Relaxed surfaces of BiZr3Ru4 (Im-3m)

Miller indices refer to the conventional cell with roughly a = 6.5 Å. A slab's termination, or an adsorbate's site, needn't be the most stable one. Unless it was free, the lattice is the bulk crystal's, which may come from another functional.

A (110) slab with H added as an adsorbate (4 Bi, 1 H, 16 Ru and 12 Zr atoms), relaxed in RPBE with the first 16 atoms held:
33
Lattice="3.8126 5.3919 0 -7.6252 5.3919 0 0 0 22.0042" pbc="T T F"
Bi -3.813 2.696 5.991
Bi 1.906 2.696 5.991
Zr 0 0 6.316
Zr -1.906 5.392 6.316
Ru -0.953 2.696 6.505
Ru -4.766 5.392 6.505
Ru 0.953 5.392 6.505
Ru -2.859 8.088 6.505
Zr -1.906 1.348 8.585
Ru 0.953 1.348 8.585
Zr -5.719 4.044 8.585
Ru -2.859 4.044 8.585
Zr 0 4.044 8.585
Ru 2.859 4.044 8.585
Zr -3.813 6.74 8.585
Ru -0.953 6.74 8.585
Bi 0.002 0.006 10.908
Bi -1.914 5.4 10.904
Ru -0.965 2.708 10.988
Zr 1.901 2.707 10.973
Ru -4.769 5.389 10.988
Ru 0.948 5.407 10.993
Ru -2.878 8.097 10.975
Zr -0.018 8.094 10.977
Ru 0.976 1.485 13.104
Ru 2.761 3.988 13.107
Ru -2.992 4.056 13.128
Ru -0.962 6.87 13.089
Zr -1.827 1.33 13.279
Zr -5.783 4.105 13.288
Zr -0.047 4.107 13.282
Zr -3.765 6.707 13.289
H -1.97 3.317 14.356

A (110) slab with H added as an adsorbate (4 Bi, 1 H, 16 Ru and 12 Zr atoms), relaxed in RPBE with the first 16 atoms held:
33
Lattice="3.8126 5.3919 0 -7.6252 5.3919 0 0 0 22.0042" pbc="T T F"
Bi -3.813 2.696 5.991
Bi 1.906 2.696 5.991
Zr 0 0 6.316
Zr -1.906 5.392 6.316
Ru -0.953 2.696 6.505
Ru -4.766 5.392 6.505
Ru 0.953 5.392 6.505
Ru -2.859 8.088 6.505
Zr -1.906 1.348 8.585
Ru 0.953 1.348 8.585
Zr -5.719 4.044 8.585
Ru -2.859 4.044 8.585
Zr 0 4.044 8.585
Ru 2.859 4.044 8.585
Zr -3.813 6.74 8.585
Ru -0.953 6.74 8.585
Bi 0 0 10.913
Bi -1.906 5.392 10.904
Zr -3.813 2.696 10.968
Ru -0.952 2.692 10.99
Zr 1.906 2.696 10.969
Ru -4.77 5.391 10.99
Ru 0.957 5.393 10.99
Ru -2.86 8.092 10.99
Ru 1.025 1.45 13.13
Ru -2.931 3.943 13.107
Ru 2.788 3.942 13.13
Ru -0.882 6.841 13.106
Zr -1.842 1.302 13.284
Zr -5.784 4.089 13.284
Zr -0.102 4.116 13.269
Zr -3.711 6.667 13.269
H 1.906 2.695 14.204

A (110) slab with N added as an adsorbate (4 Bi, 1 N, 16 Ru and 12 Zr atoms), relaxed in RPBE with the first 16 atoms held:
33
Lattice="3.8126 5.3919 0 -7.6252 5.3919 0 0 0 22.0042" pbc="T T F"
Bi -3.813 2.696 5.991
Bi 1.906 2.696 5.991
Zr 0 0 6.316
Zr -1.906 5.392 6.316
Ru -0.953 2.696 6.505
Ru -4.766 5.392 6.505
Ru 0.953 5.392 6.505
Ru -2.859 8.088 6.505
Zr -1.906 1.348 8.585
Ru 0.953 1.348 8.585
Zr -5.719 4.044 8.585
Ru -2.859 4.044 8.585
Zr 0 4.044 8.585
Ru 2.859 4.044 8.585
Zr -3.813 6.74 8.585
Ru -0.953 6.74 8.585
Ru -0.944 2.703 10.936
Ru -4.783 5.394 10.941
Bi -1.91 5.386 10.922
Ru 0.961 5.394 10.915
Bi 3.79 5.399 10.922
Ru -2.865 8.091 10.942
Zr -3.805 2.694 10.991
Zr 1.903 2.714 10.963
Ru -6.483 6.752 13.079
Ru -0.961 6.873 13.069
Ru -4.781 9.278 13.113
Ru -3.098 4.084 13.152
Zr -5.782 4.088 13.281
Zr -3.794 6.698 13.286
Zr -1.823 1.396 13.404
Zr -0.106 4.087 13.354
N -1.618 3.158 14.321

A (110) slab with N added as an adsorbate (4 Bi, 1 N, 16 Ru and 12 Zr atoms), relaxed in RPBE with the first 16 atoms held:
33
Lattice="3.8126 5.3919 0 -7.6252 5.3919 0 0 0 22.0042" pbc="T T F"
Bi -3.813 2.696 5.991
Bi 1.906 2.696 5.991
Zr 0 0 6.316
Zr -1.906 5.392 6.316
Ru -0.953 2.696 6.505
Ru -4.766 5.392 6.505
Ru 0.953 5.392 6.505
Ru -2.859 8.088 6.505
Zr -1.906 1.348 8.585
Ru 0.953 1.348 8.585
Zr -5.719 4.044 8.585
Ru -2.859 4.044 8.585
Zr 0 4.044 8.585
Ru 2.859 4.044 8.585
Zr -3.813 6.74 8.585
Ru -0.953 6.74 8.585
Bi 0 0 10.834
Bi -1.906 5.392 10.946
Zr -3.813 2.696 10.973
Ru -0.937 2.702 10.987
Zr 1.906 2.696 10.953
Ru -4.765 5.409 10.987
Ru 0.953 5.375 10.987
Ru -2.875 8.082 10.987
Ru 0.908 1.285 13.095
Ru -2.911 3.971 13.105
Ru 2.904 4.107 13.095
Ru -0.902 6.812 13.105
Zr -1.913 1.353 13.272
Zr -5.712 4.039 13.272
Zr 0.047 4.01 13.354
Zr -3.86 6.773 13.354
N 1.906 2.696 14.001

A (110) slab (4 Bi, 16 Ru and 12 Zr atoms), relaxed in RPBE with the first 16 atoms held:
32
Lattice="3.8126 5.3919 0 -7.6252 5.3919 0 0 0 22.0042" pbc="T T F"
Bi -3.813 2.696 5.991
Bi 1.906 2.696 5.991
Zr 0 0 6.316
Zr -1.906 5.392 6.316
Ru -0.953 2.696 6.505
Ru -4.766 5.392 6.505
Ru 0.953 5.392 6.505
Ru -2.859 8.088 6.505
Zr -1.906 1.348 8.585
Ru 0.953 1.348 8.585
Zr -5.719 4.044 8.585
Ru -2.859 4.044 8.585
Zr 0 4.044 8.585
Ru 2.859 4.044 8.585
Zr -3.813 6.74 8.585
Ru -0.953 6.74 8.585
Bi -1.907 5.392 10.907
Bi -3.81 10.78 10.909
Zr -3.812 2.696 10.977
Ru -0.952 2.695 10.985
Zr 1.908 2.698 10.977
Ru -4.765 5.392 10.984
Ru 0.953 5.393 10.986
Ru -2.859 8.087 10.987
Ru 2.788 3.944 13.111
Ru -2.939 3.951 13.109
Ru -6.593 6.832 13.105
Ru -0.881 6.836 13.109
Zr -5.789 4.097 13.279
Zr -0.073 4.098 13.273
Zr -3.737 6.685 13.276
Zr 1.985 6.682 13.268
